Relaxed structures from a DFT study of N2H4 adsorbed on bare amorphous InGaZnO4

They can include metastable forms and reference structures, such as a clean host or a free molecule. Learned potentials proposed many of the starting structures, and made any amorphous part.

A slab (Ga12H10In12N2O51Zn12), relaxed in r2SCAN+rVV10 with the first 49 atoms held:
99
Lattice="10.829 0 0 0.3179 10.7511 0 0 0 28" pbc="T T F"
H 6.159 1.301 5.038
H 9.985 6.903 5
O 6.706 1.677 5.732
H 1.831 8.44 5.737
O 10.09 6.826 5.95
H 6.772 5.285 6.134
O 8.868 9.608 6.05
O 2.513 8.651 6.381
H 3.297 10.146 6.561
Zn 3.717 7.121 6.902
Zn 6.086 3.032 7.03
O 6.423 4.947 6.963
O 2.601 5.678 7.016
In 7.698 0.346 7.124
Zn 0.766 6.134 7.088
Ga 9.493 8.29 7.071
O 3.888 10.652 7.162
O 5.386 7.717 7.442
O 4.489 2.702 8.114
O 0.259 7.92 8.051
O 1.716 3.176 8.243
Zn 1.709 9.127 8.236
Ga 4.83 9.322 8.173
O 7.258 2.042 8.269
In 2.622 1.39 8.402
H 9.552 5.044 8.396
O 10.501 5.272 8.447
O 8.415 7.617 8.45
O 6.345 10.305 8.376
In 3.377 4.463 8.578
In 6.727 6.307 8.645
O 9.246 10.389 8.787
O 0.994 0.127 8.881
O 3.435 8.629 9.243
In 5.629 1.426 9.6
O 8.09 4.944 9.619
O 4.987 5.459 9.582
Ga 10.218 0.599 9.681
O 9.913 2.411 9.734
Zn 8.079 2.971 9.749
In 10.23 7.105 9.838
In 7.68 9.351 9.783
In 0.573 3.853 9.89
O 3.678 0.929 10.12
O 2.184 5.177 10.183
Zn 4.381 7.154 10.381
O 6.287 7.765 10.385
O 6.467 2.804 10.964
Zn 2.419 8.977 10.968
O 6.544 0.058 11.005
O 0.613 8.424 10.961
O 10.435 5.531 11.193
O 8.831 8.297 11.185
Zn 5.683 4.547 11.282
O 1.507 2.46 11.434
Ga 8.696 5.013 11.411
O 9.993 0.292 11.521
Ga 2.93 1.262 11.791
O 3.244 7.316 11.934
Ga 7.09 7.497 12.121
Ga 10.223 9.253 12.071
In 2.356 5.4 12.228
O 7.138 5.647 12.154
O 9.014 3.42 12.266
O 2.884 10.257 12.283
In 10.651 2.03 12.633
O 4.252 4.576 12.6
In 6.407 1.177 12.672
O 4.351 1.688 12.9
O 5.792 8.343 13.327
Zn 3.88 8.433 13.426
O 8.339 7.761 13.537
Ga 4.704 3.296 13.84
O 1.205 4.636 13.783
O 10.668 9.59 13.836
O 6.537 2.9 13.929
Ga 8.271 3.41 13.99
Zn 1.878 10.366 13.962
O 1.323 1.453 14.066
O 7.507 10.641 14.197
O 9.384 1.994 14.361
Ga 7.117 8.894 14.516
Zn 9.051 0.145 14.631
O 2.522 8.752 14.746
O 8.864 4.937 14.844
Ga 8.681 6.797 15.069
Zn 0.743 8.273 15.127
In 1.982 3.054 15.182
Ga 10.774 4.987 15.157
O 3.922 3.339 15.438
O 10.505 6.777 15.499
O 7.73 8.041 16.041
O 0.514 3.788 16.354
H 10.598 0.494 16.57
N 10.084 10.659 16.574
H 9.582 8.75 16.735
N 10.461 9.284 16.803
H 9.152 0.256 17.308
H 10.826 9.163 17.745

A slab (Ga12H10In12N2O51Zn12), relaxed in r2SCAN+rVV10 with the first 49 atoms held:
99
Lattice="10.829 0 0 0.3179 10.7511 0 0 0 28" pbc="T T F"
H 6.159 1.301 5.038
H 9.985 6.903 5
O 6.706 1.677 5.732
H 1.831 8.44 5.737
O 10.09 6.826 5.95
H 6.772 5.285 6.134
O 8.868 9.608 6.05
O 2.513 8.651 6.381
H 3.297 10.146 6.561
Zn 3.717 7.121 6.902
Zn 6.086 3.032 7.03
O 6.423 4.947 6.963
O 2.601 5.678 7.016
In 7.698 0.346 7.124
Zn 0.766 6.134 7.088
Ga 9.493 8.29 7.071
O 3.888 10.652 7.162
O 5.386 7.717 7.442
O 4.489 2.702 8.114
O 0.259 7.92 8.051
O 1.716 3.176 8.243
Zn 1.709 9.127 8.236
Ga 4.83 9.322 8.173
O 7.258 2.042 8.269
In 2.622 1.39 8.402
H 9.552 5.044 8.396
O 10.501 5.272 8.447
O 8.415 7.617 8.45
O 6.345 10.305 8.376
In 3.377 4.463 8.578
In 6.727 6.307 8.645
O 9.246 10.389 8.787
O 0.994 0.127 8.881
O 3.435 8.629 9.243
In 5.629 1.426 9.6
O 8.09 4.944 9.619
O 4.987 5.459 9.582
Ga 10.218 0.599 9.681
O 9.913 2.411 9.734
Zn 8.079 2.971 9.749
In 10.23 7.105 9.838
In 7.68 9.351 9.783
In 0.573 3.853 9.89
O 3.678 0.929 10.12
O 2.184 5.177 10.183
Zn 4.381 7.154 10.381
O 6.287 7.765 10.385
O 6.467 2.804 10.964
Zn 2.419 8.977 10.968
O 6.575 0.078 10.993
O 0.609 8.437 10.965
O 10.443 5.522 11.191
O 8.838 8.274 11.173
Zn 5.696 4.571 11.308
Ga 8.707 4.991 11.428
O 9.96 0.296 11.521
O 1.508 2.47 11.479
Ga 2.929 1.251 11.787
O 3.173 7.274 11.871
Ga 7.088 7.526 12.143
Ga 10.203 9.254 12.062
In 2.331 5.36 12.218
O 7.16 5.663 12.159
O 9.054 3.409 12.318
O 2.874 10.262 12.326
In 6.469 1.247 12.626
O 4.247 4.577 12.63
In 10.678 1.95 12.7
O 4.382 1.68 12.879
O 5.687 8.319 13.205
Zn 3.818 8.35 13.329
O 8.223 7.933 13.58
O 10.556 9.598 13.843
O 6.544 2.943 13.932
Ga 4.696 3.289 13.855
O 1.219 4.774 13.852
Ga 8.301 3.423 14.043
O 1.367 1.493 14.138
O 7.326 10.66 14.219
Zn 2.474 10.551 14.287
Zn 8.882 0.063 14.399
O 9.324 1.905 14.386
H 4.616 0.502 14.523
Ga 6.754 8.92 14.617
Zn 0.755 8.213 14.749
O 2.545 8.67 14.731
O 8.85 5.014 14.815
Ga 8.54 6.902 15.074
In 1.905 3.164 15.238
Ga 10.728 5.161 15.179
N 4.076 0.129 15.305
O 3.891 3.128 15.444
O 10.403 6.961 15.443
N 5.072 9.703 15.811
H 4.074 0.891 15.986
O 7.32 7.856 16.017
H 4.349 9 15.974
O 0.494 3.996 16.39
H 5.524 9.901 16.699
